Relaxed crystal structures

BaFeH8 (I41/amd), no spin, relaxed in r2SCAN:
{"group": "I4_1/amd", "origin": 2, "cell": {"a": 4.87, "c": 16.749}, "sites": [["Ba", "4a", 0, 0.75, 0.125], ["Fe", "4b", 0, 0.25, 0.375], ["H", "16h", 0, 0.0418, 0.5966], ["H", "16h", 0, 0.0585, 0.3044]]}

BaFeH8 (I-4m2), no spin, relaxed in r2SCAN:
{"group": "I-4m2", "cell": {"a": 5.006, "c": 7.399}, "sites": [["Ba", "2a", 0, 0, 0], ["Fe", "2b", 0, 0, 0.5], ["H", "8i", 0.1968, 0, 0.3475], ["H", "8i", 0.2849, 0, 0.5646]]}

BaFeH8 (P4/nmm), relaxed in r2SCAN:
{"group": "P4/nmm", "origin": 2, "cell": {"a": 5.139, "c": 6.995}, "sites": [["Ba", "2c", 0.25, 0.25, 0.2261], ["Fe", "2c", 0.25, 0.25, 0.742], ["H", "8i", 0.25, 0.0015, 0.8583], ["H", "8j", 0.0893, 0.0893, 0.6096]]}

KCoH8 (I-4m2), relaxed in r2SCAN:
{"group": "I-4m2", "cell": {"a": 5.129, "c": 7.457}, "sites": [["K", "2a", 0, 0, 0], ["Co", "2b", 0, 0, 0.5], ["H", "8i", 0.1924, 0, 0.3553], ["H", "8i", 0.2735, 0, 0.5561]]}

K2CoH7 (P-42m), relaxed in r2SCAN:
{"group": "P-42m", "cell": {"a": 5.647, "c": 8.616}, "sites": [["K", "4m", 0, 0.5, 0.2969], ["Co", "1a", 0, 0, 0], ["Co", "1b", 0.5, 0.5, 0.5], ["H", "4n", 0.1168, 0.1168, 0.1294], ["H", "4n", 0.182, 0.182, -0.0274], ["H", "4n", 0.3045, 0.3045, 0.5], ["H", "2h", 0.5, 0.5, 0.318]]}

K2CoH7 (Pmm2), no spin, relaxed in r2SCAN:
{"group": "Pmm2", "cell": {"a": 5.575, "b": 8.503, "c": 5.572}, "sites": [["K", "2g", 0, 0.2074, 0], ["K", "2h", 0.5, 0.2055, 0.4723], ["Co", "1a", 0, 0, 0.4965], ["Co", "1d", 0.5, 0.5, 0.9533], ["H", "2e", 0.196, 0, 0.2972], ["H", "2e", 0.1983, 0, 0.6927], ["H", "2f", 0.3271, 0.5, 0.1516], ["H", "2g", 0, 0.185, 0.4986], ["H", "2h", 0.5, 0.3255, 0.9897], ["H", "4i", 0.3018, 0.4475, 0.7741]]}

SrFeH8 (P4/nmm), relaxed in r2SCAN:
{"group": "P4/nmm", "origin": 2, "cell": {"a": 4.892, "c": 6.73}, "sites": [["Sr", "2c", 0.25, 0.25, 0.2207], ["Fe", "2c", 0.25, 0.25, 0.7442], ["H", "8i", 0.25, 0.5106, 0.8639], ["H", "8j", 0.0818, 0.0818, 0.6064]]}

K2CoH7 (P42nm), relaxed in r2SCAN:
{"group": "P4_2nm", "cell": {"a": 5.854, "c": 7.473}, "sites": [["K", "4b", 0, 0.5, 0.245], ["Co", "2a", 0, 0, 0.0002], ["H", "4c", 0.056, 0.056, 0.1946], ["H", "4c", 0.1829, 0.1829, -0.0185], ["H", "4c", 0.686, 0.686, 0.4935], ["H", "2a", 0, 0, -0.1985]]}

KBaFeH7 (P-421m), relaxed in r2SCAN:
{"group": "P-42_1m", "cell": {"a": 5.755, "c": 7.668}, "sites": [["Ba", "2a", 0, 0, 0], ["K", "2b", 0, 0, 0.5], ["Fe", "2c", 0, 0.5, 0.2409], ["H", "4e", 0.0611, 0.5611, 0.4289], ["H", "4e", 0.1943, 0.6943, 0.2271], ["H", "4e", 0.3019, 0.8019, 0.7579], ["H", "2c", 0, 0.5, 0.0324]]}

KBaFeH7 (P-421m), no spin, relaxed in r2SCAN:
{"group": "P-42_1m", "cell": {"a": 5.932, "c": 7.692}, "sites": [["K", "2a", 0, 0, 0], ["Ba", "2b", 0, 0, 0.5], ["Fe", "2c", 0, 0.5, 0.2839], ["H", "4e", 0.0918, 0.5918, 0.4511], ["H", "4e", 0.1797, 0.6797, 0.2329], ["H", "4e", 0.3086, 0.8086, 0.7225], ["H", "2c", 0, 0.5, 0.083]]}

KBaFeH7 (P-4), no spin, relaxed in r2SCAN:
{"group": "P-4", "cell": {"a": 5.762, "c": 7.685}, "sites": [["Ba", "1a", 0, 0, 0], ["Ba", "1d", 0.5, 0.5, 0.5], ["K", "1b", 0, 0, 0.5], ["K", "1c", 0.5, 0.5, 0], ["Fe", "2g", 0, 0.5, 0.2593], ["H", "4h", 0.0741, 0.5949, 0.4307], ["H", "4h", 0.1915, 0.686, 0.2245], ["H", "4h", 0.3034, 0.8025, 0.7436], ["H", "2g", 0, 0.5, 0.054]]}

NaBaFeH7 (P-421m), no spin, relaxed in r2SCAN:
{"group": "P-42_1m", "cell": {"a": 5.528, "c": 7.179}, "sites": [["Ba", "2a", 0, 0, 0], ["Na", "2b", 0, 0, 0.5], ["Fe", "2c", 0, 0.5, 0.2701], ["H", "4e", 0.0604, 0.5604, 0.4745], ["H", "4e", 0.2024, 0.7024, 0.2583], ["H", "4e", 0.2944, 0.7944, 0.7289], ["H", "2c", 0, 0.5, 0.0467]]}

KSrFeH7 (P-4), no spin, relaxed in r2SCAN:
{"group": "P-4", "cell": {"a": 5.574, "c": 7.419}, "sites": [["Sr", "1a", 0, 0, 0], ["Sr", "1d", 0.5, 0.5, 0.5], ["K", "1b", 0, 0, 0.5], ["K", "1c", 0.5, 0.5, 0], ["Fe", "2g", 0, 0.5, 0.2598], ["H", "4h", 0.0859, 0.5867, 0.4381], ["H", "4h", 0.1913, 0.6985, 0.224], ["H", "4h", 0.2991, 0.7943, 0.7429], ["H", "2g", 0, 0.5, 0.0478]]}

KBaRuH7 (P-421m), relaxed in PBEsol:
{"group": "P-42_1m", "cell": {"a": 5.873, "c": 7.985}, "sites": [["Ba", "2a", 0, 0, 0], ["K", "2b", 0, 0, 0.5], ["Ru", "2c", 0, 0.5, 0.234], ["H", "4e", 0.0913, 0.5913, 0.4118], ["H", "4e", 0.2002, 0.7002, 0.2048], ["H", "4e", 0.294, 0.794, 0.7624], ["H", "2c", 0, 0.5, 0.0184]]}

KBaRuH7 (P-421m), relaxed in r2SCAN:
{"group": "P-42_1m", "cell": {"a": 5.931, "c": 8.053}, "sites": [["Ba", "2a", 0, 0, 0], ["K", "2b", 0, 0, 0.5], ["Ru", "2c", 0, 0.5, 0.236], ["H", "4e", 0.0906, 0.5906, 0.4115], ["H", "4e", 0.1981, 0.6981, 0.2054], ["H", "4e", 0.2954, 0.7954, 0.7608], ["H", "2c", 0, 0.5, 0.0217]]}
